Relaxed surfaces of Ni5Zn3Al2 (C2/m)

Miller indices refer to the conventional cell with roughly a = 7.4 Å, b = 3.8 Å, c = 8.3 Å, beta = 98.6°. A slab's termination, or an adsorbate's site, needn't be the most stable one. Unless it was free, the lattice is the bulk crystal's, which may come from another functional.

A (31-1) slab (10 Al, 25 Ni and 15 Zn atoms), relaxed in r2SCAN:
50
Lattice="6.8796 0 0 2.7406 8.2601 0 0 0 22.1957" pbc="T T F"
Zn 8.188 4.045 6.845
Zn 5.718 0.732 6.858
Al 3.515 2.396 6.909
Al 5.982 5.696 6.901
Zn 3.768 7.359 6.853
Ni 1.185 1.58 7.13
Ni 5.84 3.227 7.12
Ni 3.655 4.863 7.116
Ni 8.309 6.506 7.126
Ni 6.109 8.174 7.115
Ni 6.878 0.002 8.997
Ni 4.685 1.671 9.03
Ni 2.474 3.304 9.027
Ni 7.154 4.96 9.026
Ni 4.944 6.601 9.015
Zn 2.35 0.828 9.092
Al 7.028 2.496 9.068
Zn 4.821 4.148 9.09
Al 2.62 5.792 9.063
Zn 7.289 7.464 9.081
Ni 3.574 0.179 11.098
Zn 5.922 0.98 11.104
Ni 1.373 1.858 11.106
Al 3.712 2.66 11.102
Ni 6.047 3.467 11.096
Zn 1.504 4.309 11.098
Ni 3.841 5.151 11.1
Al 6.176 5.958 11.094
Ni 8.516 6.76 11.089
Zn 3.966 7.638 11.092
Zn 2.599 1.155 13.115
Al 7.268 2.826 13.133
Zn 5.067 4.471 13.106
Al 2.86 6.122 13.128
Zn 7.538 7.791 13.103
Ni 0.27 0.356 13.198
Ni 4.944 2.017 13.18
Ni 2.734 3.658 13.17
Ni 7.414 5.314 13.168
Ni 5.203 6.947 13.166
Ni 3.779 0.445 15.081
Ni 1.579 2.112 15.069
Ni 6.233 3.755 15.08
Ni 4.049 5.391 15.076
Ni 8.704 7.038 15.066
Zn 6.121 1.26 15.343
Al 3.906 2.922 15.295
Al 6.373 6.223 15.287
Zn 4.17 7.886 15.338
Zn 1.7 4.573 15.351

A (31-1) slab with H added as an adsorbate (10 Al, 1 H, 25 Ni and 15 Zn atoms), relaxed in r2SCAN with the first 30 atoms held:
51
Lattice="6.8796 0 0 2.7406 8.2601 0 0 0 22.1957" pbc="T T F"
Zn 5.724 0.739 5.608
Zn 8.195 4.052 5.596
Zn 3.773 7.365 5.603
Al 3.522 2.402 5.66
Al 5.988 5.702 5.651
Ni 1.19 1.587 5.881
Ni 5.846 3.233 5.871
Ni 3.661 4.87 5.867
Ni 8.315 6.513 5.876
Ni 6.114 8.18 5.864
Ni 6.881 0.007 7.747
Zn 2.353 0.831 7.842
Ni 4.689 1.675 7.781
Al 7.032 2.5 7.819
Ni 2.478 3.308 7.778
Zn 4.825 4.151 7.84
Ni 7.158 4.964 7.776
Al 2.623 5.796 7.813
Ni 4.947 6.604 7.765
Zn 7.291 7.468 7.83
Ni 3.574 0.179 9.848
Ni 6.048 3.467 9.846
Zn 1.504 4.309 9.848
Ni 3.84 5.151 9.85
Al 6.176 5.958 9.843
Ni 8.515 6.76 9.839
Zn 3.966 7.638 9.841
Zn 5.922 0.98 9.855
Ni 1.374 1.858 9.857
Al 3.712 2.66 9.853
Zn 7.531 7.786 11.849
Ni 0.263 0.356 11.944
Zn 2.588 1.164 11.876
Ni 4.953 2.01 11.926
Al 7.269 2.824 11.867
Ni 2.728 3.658 11.91
Zn 5.08 4.462 11.869
Ni 7.423 5.306 11.914
Al 2.868 6.12 11.875
Ni 5.201 6.948 11.905
Ni 3.744 0.418 13.829
Ni 4.043 5.357 13.827
Ni 8.679 7.007 13.807
Ni 1.529 2.108 13.858
Ni 6.241 3.701 13.872
Al 3.883 2.891 14.02
Al 6.351 6.193 14.015
Zn 6.073 1.194 14.08
Zn 1.707 4.575 14.092
Zn 4.146 7.852 14.072
H 7.335 2.909 14.822

A (31-1) slab with H added as an adsorbate (10 Al, 1 H, 25 Ni and 15 Zn atoms), relaxed in r2SCAN with the first 30 atoms held:
51
Lattice="6.8796 0 0 2.7406 8.2601 0 0 0 22.1957" pbc="T T F"
Zn 5.724 0.739 5.608
Zn 8.195 4.052 5.596
Zn 3.773 7.365 5.603
Al 3.522 2.402 5.66
Al 5.988 5.702 5.651
Ni 1.19 1.587 5.881
Ni 5.846 3.233 5.871
Ni 3.661 4.87 5.867
Ni 8.315 6.513 5.876
Ni 6.114 8.18 5.864
Ni 6.881 0.007 7.747
Zn 2.353 0.831 7.842
Ni 4.689 1.675 7.781
Al 7.032 2.5 7.819
Ni 2.478 3.308 7.778
Zn 4.825 4.151 7.84
Ni 7.158 4.964 7.776
Al 2.623 5.796 7.813
Ni 4.947 6.604 7.765
Zn 7.291 7.468 7.83
Ni 3.574 0.179 9.848
Ni 6.048 3.467 9.846
Zn 1.504 4.309 9.848
Ni 3.84 5.151 9.85
Al 6.176 5.958 9.843
Ni 8.515 6.76 9.839
Zn 3.966 7.638 9.841
Zn 5.922 0.98 9.855
Ni 1.374 1.858 9.857
Al 3.712 2.66 9.853
Zn 7.535 7.802 11.848
Ni 0.272 0.366 11.95
Zn 2.607 1.153 11.858
Ni 4.957 2.032 11.93
Al 7.277 2.831 11.869
Ni 2.737 3.663 11.909
Zn 5.073 4.479 11.862
Ni 7.435 5.323 11.924
Al 2.863 6.129 11.876
Ni 5.192 6.938 11.938
Ni 3.818 0.509 13.832
Ni 1.619 2.162 13.8
Ni 6.306 3.793 13.822
Ni 8.727 7.113 13.805
Ni 4.099 5.445 13.859
Al 3.949 2.979 14.016
Al 6.417 6.283 14.027
Zn 6.161 1.316 14.097
Zn 1.734 4.631 14.097
Zn 4.207 7.951 14.084
H 3.458 4.829 15.101

A (31-1) slab with CH3 added as an adsorbate (10 Al, 1 C, 3 H, 25 Ni and 15 Zn atoms), relaxed in r2SCAN with the first 30 atoms held:
54
Lattice="6.8796 0 0 2.7406 8.2601 0 0 0 22.1957" pbc="T T F"
Zn 5.724 0.739 5.608
Zn 8.195 4.052 5.596
Zn 3.773 7.365 5.603
Al 3.522 2.402 5.66
Al 5.988 5.702 5.651
Ni 1.19 1.587 5.881
Ni 5.846 3.233 5.871
Ni 3.661 4.87 5.867
Ni 8.315 6.513 5.876
Ni 6.114 8.18 5.864
Ni 6.881 0.007 7.747
Zn 2.353 0.831 7.842
Ni 4.689 1.675 7.781
Al 7.032 2.5 7.819
Ni 2.478 3.308 7.778
Zn 4.825 4.151 7.84
Ni 7.158 4.964 7.776
Al 2.623 5.796 7.813
Ni 4.947 6.604 7.765
Zn 7.291 7.468 7.83
Ni 3.574 0.179 9.848
Ni 6.048 3.467 9.846
Zn 1.504 4.309 9.848
Ni 3.84 5.151 9.85
Al 6.176 5.958 9.843
Ni 8.515 6.76 9.839
Zn 3.966 7.638 9.841
Zn 5.922 0.98 9.855
Ni 1.374 1.858 9.857
Al 3.712 2.66 9.853
Zn 5.089 4.494 11.843
Ni 0.297 0.375 11.925
Zn 2.629 1.175 11.886
Ni 4.967 2.045 11.917
Al 7.31 2.834 11.912
Ni 2.758 3.67 11.92
Ni 7.421 5.332 11.892
Al 2.86 6.141 11.868
Ni 5.214 6.972 11.905
Zn 7.533 7.829 11.886
Ni 6.216 3.73 13.821
Ni 4.023 5.348 13.807
Ni 8.66 7.011 13.818
Ni 3.724 0.416 13.941
Ni 1.603 2.046 13.908
Zn 6.122 1.229 14.026
Al 3.921 2.923 14.002
Zn 1.67 4.561 14.04
Al 6.344 6.178 14.002
Zn 4.097 7.784 14.009
C 3.019 1.708 15.556
H 3.387 0.723 15.909
H 1.97 1.792 15.9
H 3.577 2.448 16.149

A (31-1) slab with CH3 added as an adsorbate (10 Al, 1 C, 3 H, 25 Ni and 15 Zn atoms), relaxed in r2SCAN with the first 30 atoms held:
54
Lattice="6.8796 0 0 2.7406 8.2601 0 0 0 22.1957" pbc="T T F"
Zn 5.724 0.739 5.608
Zn 8.195 4.052 5.596
Zn 3.773 7.365 5.603
Al 3.522 2.402 5.66
Al 5.988 5.702 5.651
Ni 1.19 1.587 5.881
Ni 5.846 3.233 5.871
Ni 3.661 4.87 5.867
Ni 8.315 6.513 5.876
Ni 6.114 8.18 5.864
Ni 6.881 0.007 7.747
Zn 2.353 0.831 7.842
Ni 4.689 1.675 7.781
Al 7.032 2.5 7.819
Ni 2.478 3.308 7.778
Zn 4.825 4.151 7.84
Ni 7.158 4.964 7.776
Al 2.623 5.796 7.813
Ni 4.947 6.604 7.765
Zn 7.291 7.468 7.83
Ni 3.574 0.179 9.848
Ni 6.048 3.467 9.846
Zn 1.504 4.309 9.848
Ni 3.84 5.151 9.85
Al 6.176 5.958 9.843
Ni 8.515 6.76 9.839
Zn 3.966 7.638 9.841
Zn 5.922 0.98 9.855
Ni 1.374 1.858 9.857
Al 3.712 2.66 9.853
Zn 7.545 7.805 11.84
Ni 0.274 0.377 11.926
Zn 2.583 1.202 11.905
Ni 4.966 2.024 11.909
Al 7.284 2.847 11.889
Ni 2.747 3.679 11.898
Zn 5.117 4.476 11.895
Ni 7.444 5.33 11.914
Al 2.899 6.145 11.868
Ni 5.227 6.979 11.892
Ni 3.817 0.504 13.823
Ni 4.131 5.454 13.831
Ni 8.751 7.112 13.792
Ni 1.561 2.252 13.928
Ni 6.36 3.789 13.942
Zn 6.129 1.278 14.039
Al 3.942 2.983 13.962
Zn 1.814 4.712 14.024
Al 6.429 6.291 13.997
Zn 4.221 7.939 14.03
C 7.16 2.625 15.614
H 1.312 2.543 15.995
H 6.771 3.586 15.99
H 6.588 1.849 16.138

A (31-1) slab with CH3 added as an adsorbate (10 Al, 1 C, 3 H, 25 Ni and 15 Zn atoms), relaxed in r2SCAN with the first 30 atoms held:
54
Lattice="6.8796 0 0 2.7406 8.2601 0 0 0 22.1957" pbc="T T F"
Zn 5.724 0.739 5.608
Zn 8.195 4.052 5.596
Zn 3.773 7.365 5.603
Al 3.522 2.402 5.66
Al 5.988 5.702 5.651
Ni 1.19 1.587 5.881
Ni 5.846 3.233 5.871
Ni 3.661 4.87 5.867
Ni 8.315 6.513 5.876
Ni 6.114 8.18 5.864
Ni 6.881 0.007 7.747
Zn 2.353 0.831 7.842
Ni 4.689 1.675 7.781
Al 7.032 2.5 7.819
Ni 2.478 3.308 7.778
Zn 4.825 4.151 7.84
Ni 7.158 4.964 7.776
Al 2.623 5.796 7.813
Ni 4.947 6.604 7.765
Zn 7.291 7.468 7.83
Ni 3.574 0.179 9.848
Ni 6.048 3.467 9.846
Zn 1.504 4.309 9.848
Ni 3.84 5.151 9.85
Al 6.176 5.958 9.843
Ni 8.515 6.76 9.839
Zn 3.966 7.638 9.841
Zn 5.922 0.98 9.855
Ni 1.374 1.858 9.857
Al 3.712 2.66 9.853
Zn 5.08 4.491 11.846
Ni 0.281 0.378 11.924
Zn 2.642 1.165 11.895
Ni 4.972 2.037 11.931
Al 7.306 2.853 11.873
Ni 2.759 3.691 11.899
Ni 7.432 5.345 11.917
Al 2.86 6.163 11.9
Ni 5.221 6.964 11.899
Zn 7.55 7.817 11.862
Ni 1.646 2.163 13.821
Ni 6.277 3.818 13.813
Ni 4.079 5.441 13.82
Ni 3.868 0.493 13.926
Ni 8.696 7.136 13.89
Zn 6.217 1.379 14.021
Al 3.952 2.986 14.014
Zn 1.745 4.605 14.046
Al 6.371 6.237 13.987
Zn 4.186 7.937 14.018
C 7.292 7.464 15.54
H 4.187 0.186 15.902
H 8.34 7.371 15.884
H 6.732 6.724 16.132
